Relaxed surfaces of Ti2BC (P21/m)

Miller indices refer to the conventional cell with roughly a = 5.3 Å, b = 3.0 Å, c = 10.7 Å, beta = 90.1°. A slab's termination, or an adsorbate's site, needn't be the most stable one. Unless it was free, the lattice is the bulk crystal's, which may come from another functional.

A (20-3) slab (20 B, 20 C and 40 Ti atoms), relaxed in r2SCAN:
80
Lattice="3.054 0 0 0 26.5807 0 0 0 23.8643" pbc="T T F"
B 0.764 0.384 7.527
B 2.291 13.608 7.478
Ti 2.291 2.117 7.615
C 0.764 3.576 7.625
Ti 0.764 15.237 7.645
C 2.291 19.99 7.602
C 0.764 6.663 7.657
Ti 0.764 18.643 7.664
Ti 0.764 21.587 7.739
C 2.291 23.038 7.683
Ti 2.291 5.061 7.767
Ti 2.291 8.007 7.804
Ti 2.291 11.268 7.92
Ti 0.764 24.481 7.907
B 0.764 12.982 7.957
B 2.291 26.385 8.025
B 0.764 12.008 9.488
B 2.291 25.347 9.504
Ti 2.291 13.838 9.747
C 0.764 15.34 9.723
C 0.764 18.448 9.698
Ti 0.764 0.484 9.818
Ti 0.764 3.638 9.831
Ti 0.764 6.619 9.829
Ti 2.291 16.836 9.759
Ti 2.291 19.863 9.793
C 2.291 5.048 9.859
C 2.291 8.111 9.858
Ti 0.764 9.64 9.932
Ti 2.291 23.008 9.925
B 2.291 11.492 10.183
B 0.764 24.755 10.156
B 2.291 10.475 11.61
B 0.764 23.732 11.585
Ti 0.764 18.431 11.822
Ti 2.291 25.565 11.836
C 0.764 0.481 11.94
Ti 0.764 12.207 11.865
Ti 0.764 15.468 11.867
C 2.291 16.857 11.898
C 2.291 19.897 11.924
Ti 2.291 1.947 12.043
C 0.764 3.521 11.966
Ti 2.291 4.91 11.998
Ti 2.291 8.172 11.999
Ti 0.764 21.394 12.028
B 0.764 9.903 12.254
B 2.291 23.227 12.279
B 0.764 8.886 13.682
B 2.291 22.204 13.708
Ti 2.291 10.738 13.932
Ti 0.764 23.951 13.939
C 0.764 12.267 14.006
Ti 2.291 13.759 14.035
C 0.764 15.331 14.005
Ti 2.291 16.74 14.034
Ti 2.291 19.894 14.047
Ti 0.764 0.515 14.071
Ti 0.764 3.542 14.106
C 2.291 5.038 14.141
Ti 0.764 6.541 14.117
C 2.291 1.93 14.166
B 2.291 8.37 14.376
B 0.764 21.612 14.36
B 0.764 20.574 15.839
B 2.291 7.396 15.907
Ti 0.764 9.11 15.945
Ti 2.291 22.478 15.957
Ti 0.764 12.371 16.06
Ti 0.764 15.318 16.098
Ti 2.291 25.372 16.125
Ti 2.291 1.735 16.201
Ti 2.291 5.141 16.219
C 2.291 13.715 16.207
C 2.291 16.802 16.24
Ti 0.764 18.262 16.249
C 0.764 23.921 16.181
C 0.764 0.388 16.263
B 2.291 19.995 16.337
B 0.764 6.77 16.387

A (20-3) slab with F added as an adsorbate (40 B, 40 C, 1 F and 80 Ti atoms), relaxed in r2SCAN with the first 92 atoms held:
161
Lattice="6.1081 0 0 0 26.5807 0 0 0 23.8643" pbc="T T F"
B 2.291 13.608 6.228
B 5.345 13.608 6.228
B 0.764 0.384 6.277
B 3.818 0.384 6.277
Ti 2.291 2.117 6.365
Ti 5.345 2.117 6.365
C 0.764 3.576 6.375
C 3.818 3.576 6.375
C 0.764 6.663 6.407
C 3.818 6.663 6.407
Ti 0.764 15.237 6.395
Ti 3.818 15.237 6.395
Ti 0.764 18.643 6.414
Ti 3.818 18.643 6.414
C 2.291 19.99 6.352
C 5.345 19.99 6.352
C 2.291 23.038 6.433
C 5.345 23.038 6.433
Ti 2.291 5.061 6.517
Ti 5.345 5.061 6.517
Ti 0.764 21.587 6.489
Ti 3.818 21.587 6.489
Ti 2.291 8.007 6.554
Ti 5.345 8.007 6.554
Ti 2.291 11.268 6.67
Ti 5.345 11.268 6.67
B 0.764 12.982 6.707
B 3.818 12.982 6.707
Ti 0.764 24.481 6.657
Ti 3.818 24.481 6.657
B 2.291 26.385 6.775
B 5.345 26.385 6.775
B 0.764 12.008 8.238
B 3.818 12.008 8.238
B 2.291 25.347 8.254
B 5.345 25.347 8.254
C 0.764 18.448 8.448
C 3.818 18.448 8.448
Ti 2.291 13.838 8.497
Ti 5.345 13.838 8.497
C 0.764 15.34 8.473
C 3.818 15.34 8.473
Ti 2.291 16.836 8.509
Ti 5.345 16.836 8.509
Ti 2.291 19.863 8.543
Ti 5.345 19.863 8.543
Ti 0.764 0.484 8.568
Ti 3.818 0.484 8.568
Ti 0.764 3.638 8.581
Ti 3.818 3.638 8.581
C 2.291 5.048 8.609
C 5.345 5.048 8.609
Ti 0.764 6.619 8.579
Ti 3.818 6.619 8.579
C 2.291 8.111 8.608
C 5.345 8.111 8.608
Ti 0.764 9.64 8.682
Ti 3.818 9.64 8.682
Ti 2.291 23.008 8.675
Ti 5.345 23.008 8.675
B 2.291 11.492 8.933
B 5.345 11.492 8.933
B 0.764 24.755 8.906
B 3.818 24.755 8.906
B 0.764 23.732 10.335
B 3.818 23.732 10.335
B 2.291 10.475 10.36
B 5.345 10.475 10.36
Ti 0.764 12.207 10.615
Ti 3.818 12.207 10.615
Ti 0.764 15.468 10.617
Ti 3.818 15.468 10.617
C 2.291 16.857 10.648
C 5.345 16.857 10.648
Ti 0.764 18.431 10.572
Ti 3.818 18.431 10.572
Ti 2.291 25.565 10.586
Ti 5.345 25.565 10.586
C 0.764 0.481 10.69
C 3.818 0.481 10.69
C 0.764 3.521 10.716
C 3.818 3.521 10.716
Ti 2.291 4.91 10.748
Ti 5.345 4.91 10.748
Ti 2.291 8.172 10.749
Ti 5.345 8.172 10.749
C 2.291 19.897 10.674
C 5.345 19.897 10.674
Ti 2.291 1.947 10.793
Ti 5.345 1.947 10.793
Ti 0.764 21.394 10.778
Ti 3.818 21.394 10.778
B 0.764 9.904 11.003
B 3.818 9.904 11.003
B 2.291 23.228 11.03
B 5.345 23.228 11.03
B 0.764 8.885 12.429
B 3.818 8.884 12.428
B 2.291 22.205 12.458
B 5.344 22.205 12.458
Ti 2.29 10.736 12.682
Ti 5.345 10.736 12.682
Ti 0.764 23.953 12.688
Ti 3.818 23.956 12.689
Ti 0.764 0.51 12.817
Ti 3.818 0.513 12.82
Ti 0.764 3.541 12.807
C 0.764 12.268 12.757
C 3.818 12.267 12.758
Ti 2.291 13.76 12.783
Ti 5.344 13.76 12.783
C 0.764 15.331 12.754
C 3.818 15.331 12.754
Ti 2.291 16.742 12.782
Ti 5.345 16.742 12.782
Ti 2.291 19.896 12.796
Ti 5.345 19.896 12.796
C 2.287 1.936 12.921
C 5.348 1.936 12.921
Ti 3.818 3.541 12.855
C 2.284 5.031 12.897
C 5.351 5.031 12.897
Ti 0.764 6.544 12.859
Ti 3.818 6.54 12.862
B 2.292 8.37 13.126
B 5.343 8.37 13.126
B 0.764 21.615 13.11
B 3.818 21.615 13.11
B 0.764 20.577 14.588
B 3.818 20.578 14.588
B 2.292 7.4 14.67
B 5.343 7.4 14.67
Ti 0.764 9.115 14.688
Ti 3.818 9.113 14.693
Ti 2.29 22.482 14.71
Ti 5.345 22.482 14.71
Ti 0.764 12.375 14.809
Ti 3.818 12.376 14.809
Ti 0.764 15.321 14.846
Ti 3.818 15.321 14.846
Ti 2.293 1.722 14.948
Ti 5.342 1.722 14.948
C 0.764 23.921 14.931
C 3.818 23.92 14.929
Ti 2.293 25.378 14.863
Ti 5.342 25.378 14.863
C 0.764 0.384 15.015
C 3.818 0.395 15.039
Ti 2.299 5.155 14.966
Ti 5.336 5.155 14.966
C 2.29 13.72 14.955
C 5.345 13.72 14.955
C 2.291 16.805 14.987
C 5.344 16.805 14.987
Ti 0.764 18.265 14.995
Ti 3.818 18.265 14.994
B 0.764 6.767 15.136
B 3.818 6.787 15.147
B 2.291 19.997 15.085
B 5.344 19.997 15.085
F 0.764 3.5 15.313

A (20-3) slab with F added as an adsorbate (40 B, 40 C, 1 F and 80 Ti atoms), relaxed in r2SCAN with the first 92 atoms held:
161
Lattice="6.1081 0 0 0 26.5807 0 0 0 23.8643" pbc="T T F"
B 2.291 13.608 6.228
B 5.345 13.608 6.228
B 0.764 0.384 6.277
B 3.818 0.384 6.277
Ti 2.291 2.117 6.365
Ti 5.345 2.117 6.365
C 0.764 3.576 6.375
C 3.818 3.576 6.375
C 0.764 6.663 6.407
C 3.818 6.663 6.407
Ti 0.764 15.237 6.395
Ti 3.818 15.237 6.395
Ti 0.764 18.643 6.414
Ti 3.818 18.643 6.414
C 2.291 19.99 6.352
C 5.345 19.99 6.352
C 2.291 23.038 6.433
C 5.345 23.038 6.433
Ti 2.291 5.061 6.517
Ti 5.345 5.061 6.517
Ti 0.764 21.587 6.489
Ti 3.818 21.587 6.489
Ti 2.291 8.007 6.554
Ti 5.345 8.007 6.554
Ti 2.291 11.268 6.67
Ti 5.345 11.268 6.67
B 0.764 12.982 6.707
B 3.818 12.982 6.707
Ti 0.764 24.481 6.657
Ti 3.818 24.481 6.657
B 2.291 26.385 6.775
B 5.345 26.385 6.775
B 0.764 12.008 8.238
B 3.818 12.008 8.238
B 2.291 25.347 8.254
B 5.345 25.347 8.254
C 0.764 18.448 8.448
C 3.818 18.448 8.448
Ti 2.291 13.838 8.497
Ti 5.345 13.838 8.497
C 0.764 15.34 8.473
C 3.818 15.34 8.473
Ti 2.291 16.836 8.509
Ti 5.345 16.836 8.509
Ti 2.291 19.863 8.543
Ti 5.345 19.863 8.543
Ti 0.764 0.484 8.568
Ti 3.818 0.484 8.568
Ti 0.764 3.638 8.581
Ti 3.818 3.638 8.581
C 2.291 5.048 8.609
C 5.345 5.048 8.609
Ti 0.764 6.619 8.579
Ti 3.818 6.619 8.579
C 2.291 8.111 8.608
C 5.345 8.111 8.608
Ti 0.764 9.64 8.682
Ti 3.818 9.64 8.682
Ti 2.291 23.008 8.675
Ti 5.345 23.008 8.675
B 2.291 11.492 8.933
B 5.345 11.492 8.933
B 0.764 24.755 8.906
B 3.818 24.755 8.906
B 0.764 23.732 10.335
B 3.818 23.732 10.335
B 2.291 10.475 10.36
B 5.345 10.475 10.36
Ti 0.764 12.207 10.615
Ti 3.818 12.207 10.615
Ti 0.764 15.468 10.617
Ti 3.818 15.468 10.617
C 2.291 16.857 10.648
C 5.345 16.857 10.648
Ti 0.764 18.431 10.572
Ti 3.818 18.431 10.572
Ti 2.291 25.565 10.586
Ti 5.345 25.565 10.586
C 0.764 0.481 10.69
C 3.818 0.481 10.69
C 0.764 3.521 10.716
C 3.818 3.521 10.716
Ti 2.291 4.91 10.748
Ti 5.345 4.91 10.748
Ti 2.291 8.172 10.749
Ti 5.345 8.172 10.749
C 2.291 19.897 10.674
C 5.345 19.897 10.674
Ti 2.291 1.947 10.793
Ti 5.345 1.947 10.793
Ti 0.764 21.394 10.778
Ti 3.818 21.394 10.778
B 0.763 9.902 11.004
B 3.818 9.902 10.998
B 2.291 23.226 11.03
B 5.345 23.226 11.03
B 0.764 8.9 12.442
B 3.818 8.888 12.427
B 2.29 22.202 12.458
B 5.345 22.202 12.458
Ti 2.301 10.738 12.663
Ti 5.334 10.738 12.664
C 3.818 12.277 12.738
Ti 0.764 23.95 12.69
Ti 3.818 23.95 12.69
Ti 0.764 0.516 12.821
Ti 3.818 0.516 12.821
C 0.764 12.251 12.761
Ti 2.281 13.749 12.792
Ti 5.354 13.749 12.792
C 0.764 15.32 12.76
C 3.818 15.325 12.756
Ti 2.29 16.734 12.785
Ti 5.345 16.734 12.785
Ti 2.291 19.893 12.797
Ti 5.345 19.893 12.797
C 2.29 1.933 12.917
C 5.345 1.933 12.917
Ti 0.763 3.545 12.859
Ti 3.817 3.544 12.858
C 2.29 5.04 12.891
C 5.345 5.04 12.891
Ti 0.764 6.549 12.871
Ti 3.818 6.547 12.867
B 2.286 8.378 13.127
B 5.349 8.377 13.127
B 0.764 21.611 13.111
B 3.818 21.611 13.111
B 2.289 7.406 14.647
B 5.346 7.406 14.647
B 0.764 20.571 14.59
B 3.818 20.571 14.589
Ti 3.818 9.106 14.666
Ti 2.291 22.476 14.708
Ti 5.344 22.476 14.708
Ti 0.763 9.184 14.763
Ti 3.818 12.373 14.782
Ti 0.764 12.307 14.851
Ti 0.764 15.301 14.851
Ti 3.818 15.309 14.85
C 0.764 23.921 14.93
C 3.818 23.92 14.932
Ti 2.291 25.374 14.878
Ti 5.344 25.374 14.878
C 0.764 0.389 15.017
C 3.818 0.388 15.016
Ti 2.291 1.735 14.951
Ti 5.344 1.735 14.951
Ti 2.289 5.153 14.971
Ti 5.346 5.153 14.971
C 2.286 13.695 14.953
C 5.349 13.695 14.953
C 2.291 16.789 14.99
C 5.344 16.789 14.99
Ti 0.764 18.254 14.993
Ti 3.818 18.257 14.998
B 0.764 6.788 15.14
B 3.818 6.778 15.139
B 2.29 19.987 15.085
B 5.345 19.987 15.085
F 0.77 10.654 16.089
